Relaxed structures: Pnma SrCaGe(001) on I4/mmm Sr4P2O(101)

2 cells of SrCaGe(001) on 2 of Sr4P2O(101), with [010] along [010]; the film is strained by +2.9% and −2.6% in the plane and +0.4% along its normal. The learned potential PET-MAD placed the film on the substrate, for up to three pairs of terminations. DFT then relaxed up to 6 Å on each side of the interface, with the rest of the substrate held and the rest of the film rigid, and the same atoms of each slab alone.

The interface (20 Ca, 20 Ge, 10 O, 20 P and 60 Sr atoms), relaxed in r2SCAN+rVV10:
130
Lattice="4.796 0 0 0 16.653 0 0 0 60.48" pbc="T T F"
Sr 2.393 6.709 7.816
Sr 4.791 15.035 7.816
O 4.791 7.309 7.967
O 2.393 15.636 7.967
Sr 2.392 1.104 9.098
Sr 4.79 9.43 9.098
P 2.398 4.094 9.716
P 0 12.42 9.716
Sr 0 5.967 10.013
Sr 2.398 14.293 10.013
P 2.393 8.296 10.734
P 4.791 16.622 10.734
Sr 4.794 2.881 11.72
Sr 2.396 11.208 11.72
O 0 5.609 12.438
Sr 2.397 5.599 12.437
O 2.397 13.935 12.438
Sr 4.795 13.925 12.437
Sr 0 8.198 13.227
Sr 2.398 16.524 13.227
P 2.398 2.771 14.099
P 0 11.097 14.099
Sr 0 4.834 14.72
Sr 2.398 13.161 14.72
P 2.398 6.898 15.34
P 0 15.224 15.34
Sr 0 1.471 16.212
Sr 2.398 9.797 16.212
O 0 4.144 17.016
Sr 2.398 4.144 17.016
Sr 0 12.47 17.016
O 2.398 12.47 17.016
Sr 0 6.816 17.82
Sr 2.398 15.143 17.82
P 2.398 1.39 18.692
P 0 9.716 18.692
Sr 0 3.453 19.312
Sr 2.398 11.78 19.312
P 2.398 5.516 19.933
P 0 13.843 19.933
Sr 0 0.09 20.805
Sr 2.398 8.416 20.805
O 0 2.762 21.609
Sr 2.398 2.762 21.609
Sr 0 11.089 21.609
O 2.398 11.089 21.609
Sr 0 5.435 22.413
Sr 2.398 13.762 22.413
P 2.398 0.008 23.285
P 0 8.335 23.285
Sr 0 2.072 23.905
Sr 2.398 10.398 23.905
P 2.417 4.138 24.471
P 4.77 12.466 24.472
Sr 2.314 7.064 25.271
Sr 0.079 15.399 25.274
O 0.144 1.492 26.316
Sr 2.551 1.462 26.266
O 2.252 9.825 26.316
Sr 4.641 9.788 26.259
Sr 0.247 4.062 26.875
Sr 2.14 12.4 26.851
P 4.493 7.029 27.469
P 2.696 15.352 27.472
Sr 1.932 8.683 28.544
Sr 0.456 0.359 28.551
P 2 3 29.278
P 0.476 11.344 29.31
Sr 3.683 5.558 29.895
Sr 3.476 13.853 29.891
Sr 3.33 1.125 31.327
Sr 3.839 9.481 31.315
Ge 1.334 7.145 31.796
Ge 1.034 15.471 31.803
Ca 1.295 3.942 32.033
Ca 1.083 12.284 32.058
Ca 3.693 6.367 33.481
Ca 3.473 14.693 33.488
Ge 3.651 3.25 33.789
Ge 3.518 11.578 33.796
Sr 1.097 0.795 34.459
Sr 1.272 9.118 34.456
Sr 1.227 4.95 35.733
Sr 1.143 13.278 35.742
Ge 3.581 7.39 36.364
Ge 3.581 15.717 36.364
Ca 3.584 2.233 36.712
Ca 3.584 10.559 36.712
Ca 1.185 8.089 38.03
Ca 1.185 16.416 38.03
Ge 1.186 2.937 38.377
Ge 1.186 11.263 38.377
Sr 3.583 5.338 38.993
Sr 3.583 13.664 38.993
Sr 3.586 1.172 40.318
Sr 3.586 9.499 40.318
Ge 1.188 7.098 40.937
Ge 1.188 15.425 40.937
Ca 1.186 3.93 41.283
Ca 1.186 12.256 41.283
Ca 3.585 6.399 42.605
Ca 3.585 14.725 42.605
Ge 3.584 3.225 42.95
Ge 3.584 11.552 42.95
Sr 1.187 0.824 43.574
Sr 1.187 9.151 43.574
Sr 1.184 4.988 44.892
Sr 1.184 13.314 44.892
Ge 3.581 7.39 45.513
Ge 3.581 15.717 45.513
Ca 3.584 2.233 45.86
Ca 3.584 10.559 45.86
Ca 1.185 8.089 47.178
Ca 1.185 16.416 47.178
Ge 1.186 2.937 47.525
Ge 1.186 11.263 47.525
Sr 3.584 5.311 48.168
Sr 3.584 13.638 48.168
Sr 3.586 1.138 49.47
Sr 3.586 9.465 49.47
Ge 1.186 7.15 50.224
Ge 1.186 15.477 50.224
Ca 1.187 4.014 50.393
Ca 1.187 12.34 50.393
Ge 3.582 3.162 51.873
Ca 3.584 6.176 51.873
Ge 3.582 11.489 51.873
Ca 3.584 14.502 51.873
Sr 1.186 1.363 52.697
Sr 1.186 9.69 52.697

The strained slab of Pnma SrCaGe(001) alone (20 Ca, 20 Ge and 20 Sr atoms), relaxed in r2SCAN+rVV10:
60
Lattice="4.796 0 0 0 16.653 0 0 0 34.56" pbc="T T F"
Sr 3.582 0.633 6.528
Sr 3.576 8.953 6.524
Ge 1.179 15.488 7.348
Ca 1.169 4.143 7.353
Ge 1.177 7.161 7.351
Ca 1.176 12.473 7.351
Ca 3.575 6.311 8.834
Ca 3.579 14.637 8.829
Ge 3.57 3.174 9.004
Ge 3.571 11.502 9.001
Sr 1.179 0.862 9.754
Sr 1.178 9.188 9.753
Sr 1.178 5.002 11.054
Sr 1.181 13.334 11.057
Ge 3.575 7.382 11.702
Ge 3.575 15.708 11.702
Ca 3.577 2.224 12.05
Ca 3.577 10.551 12.05
Ca 1.178 8.081 13.368
Ca 1.178 16.407 13.368
Ge 1.179 2.928 13.715
Ge 1.179 11.255 13.715
Sr 3.576 5.329 14.332
Sr 3.576 13.656 14.332
Sr 3.58 1.164 15.657
Sr 3.58 9.49 15.657
Ge 1.182 7.09 16.275
Ge 1.182 15.416 16.275
Ca 1.18 3.921 16.621
Ca 1.18 12.248 16.621
Ca 3.578 6.39 17.944
Ca 3.578 14.717 17.944
Ge 3.578 3.217 18.289
Ge 3.578 11.543 18.289
Sr 1.18 0.816 18.913
Sr 1.18 9.142 18.913
Sr 1.177 4.979 20.23
Sr 1.177 13.306 20.23
Ge 3.575 7.382 20.851
Ge 3.575 15.708 20.851
Ca 3.577 2.224 21.199
Ca 3.577 10.551 21.199
Ca 1.178 8.081 22.517
Ca 1.178 16.407 22.517
Ge 1.179 2.928 22.864
Ge 1.179 11.255 22.864
Sr 3.577 5.303 23.507
Sr 3.577 13.63 23.507
Sr 3.579 1.13 24.809
Sr 3.579 9.456 24.809
Ge 1.179 7.142 25.562
Ge 1.179 15.468 25.562
Ca 1.18 4.005 25.732
Ca 1.18 12.332 25.732
Ge 3.575 3.154 27.212
Ca 3.577 6.167 27.212
Ge 3.575 11.48 27.212
Ca 3.577 14.493 27.212
Sr 1.18 1.355 28.035
Sr 1.18 9.681 28.035

The interface (20 Ca, 20 Ge, 10 O, 20 P and 60 Sr atoms), relaxed in r2SCAN+rVV10:
130
Lattice="4.796 0 0 0 16.653 0 0 0 57.6" pbc="T T F"
Sr 2.384 1.209 6.681
Sr 4.782 9.535 6.681
Sr 0.002 5.806 7.311
Sr 2.4 14.133 7.311
P 2.399 3.919 7.368
P 0.001 12.245 7.368
P 2.385 8.236 8.127
P 4.783 16.562 8.127
Sr 4.792 2.813 9.275
Sr 2.394 11.139 9.275
O 4.795 5.59 9.8
O 2.397 13.917 9.8
Sr 2.397 5.558 9.861
Sr 4.795 13.885 9.861
Sr 4.794 8.115 10.621
Sr 2.396 16.441 10.621
P 2.398 2.771 11.544
P 0 11.097 11.544
Sr 0 4.834 12.164
Sr 2.398 13.161 12.164
P 2.398 6.898 12.785
P 0 15.224 12.785
Sr 0 1.471 13.657
Sr 2.398 9.797 13.657
O 0 4.144 14.461
Sr 2.398 4.144 14.461
Sr 0 12.47 14.461
O 2.398 12.47 14.461
Sr 0 6.816 15.265
Sr 2.398 15.143 15.265
P 2.398 1.39 16.137
P 0 9.716 16.137
Sr 0 3.453 16.757
Sr 2.398 11.78 16.757
P 2.398 5.516 17.378
P 0 13.843 17.378
Sr 0 0.09 18.25
Sr 2.398 8.416 18.25
O 0 2.762 19.054
Sr 2.398 2.762 19.054
Sr 0 11.089 19.054
O 2.398 11.089 19.054
Sr 0 5.435 19.857
Sr 2.398 13.762 19.857
P 2.398 0.008 20.729
P 0 8.335 20.729
Sr 0 2.072 21.35
Sr 2.398 10.398 21.35
P 2.398 4.135 21.971
P 0 12.462 21.971
Sr 2.398 7.035 22.843
Sr 0 15.361 22.843
O 4.724 1.28 23.631
Sr 2.327 1.303 23.658
Sr 0.069 9.618 23.665
O 2.468 9.711 23.652
Sr 0.04 4.051 24.307
Sr 2.327 12.343 24.281
P 0.187 6.934 25.296
P 2.186 15.252 25.392
Sr 4.579 0.948 26.089
Sr 2.635 9.261 26.097
P 2.191 2.833 26.314
P 0.241 11.102 26.388
Sr 4.493 13.9 26.998
Sr 2.684 5.668 27.076
Sr 0.325 7.931 28.23
O 2.694 8.262 28.256
Sr 2.103 16.4 28.313
O 4.577 0.515 28.469
Sr 0.769 2.99 29.11
Sr 1.34 11.494 29.271
Ge 3.445 5.147 30.109
Ge 3.707 13.616 30.07
Ca 3.074 8.205 30.472
Ca 4.1 0.013 30.594
Ca 1.018 5.843 31.652
Ca 1.347 14.281 31.702
Ge 0.797 9.116 31.938
Ge 1.583 0.751 32.073
Sr 3.607 11.532 32.616
Sr 3.528 3.199 32.651
Sr 3.554 7.281 33.984
Sr 3.621 15.626 34.04
Ge 1.18 4.891 34.585
Ge 1.18 13.218 34.585
Ca 1.183 1.722 34.933
Ca 1.183 10.049 34.933
Ca 3.58 4.192 36.251
Ca 3.58 12.518 36.251
Ge 3.581 1.019 36.598
Ge 3.581 9.345 36.598
Sr 1.182 6.944 37.215
Sr 1.182 15.27 37.215
Sr 1.185 2.783 38.539
Sr 1.185 11.11 38.539
Ge 3.584 5.183 39.158
Ge 3.584 13.51 39.158
Ca 3.581 0.025 39.504
Ca 3.581 8.352 39.504
Ca 1.184 5.883 40.827
Ca 1.184 14.209 40.827
Ge 1.183 0.73 41.172
Ge 1.183 9.056 41.172
Sr 3.582 3.131 41.796
Sr 3.582 11.457 41.796
Sr 3.579 7.294 43.113
Sr 3.579 15.62 43.113
Ge 1.18 4.891 43.734
Ge 1.18 13.218 43.734
Ca 1.183 1.722 44.082
Ca 1.183 10.049 44.082
Ca 3.58 4.192 45.4
Ca 3.58 12.518 45.4
Ge 3.581 1.019 45.747
Ge 3.581 9.345 45.747
Sr 1.183 6.97 46.39
Sr 1.183 15.297 46.39
Sr 1.185 2.817 47.692
Sr 1.185 11.143 47.692
Ge 3.581 5.131 48.445
Ge 3.581 13.458 48.445
Ca 3.582 8.268 48.615
Ca 3.582 16.594 48.615
Ge 1.181 0.793 50.095
Ca 1.183 6.106 50.094
Ge 1.181 9.119 50.095
Ca 1.183 14.432 50.094
Sr 3.581 2.592 50.918
Sr 3.581 10.918 50.918
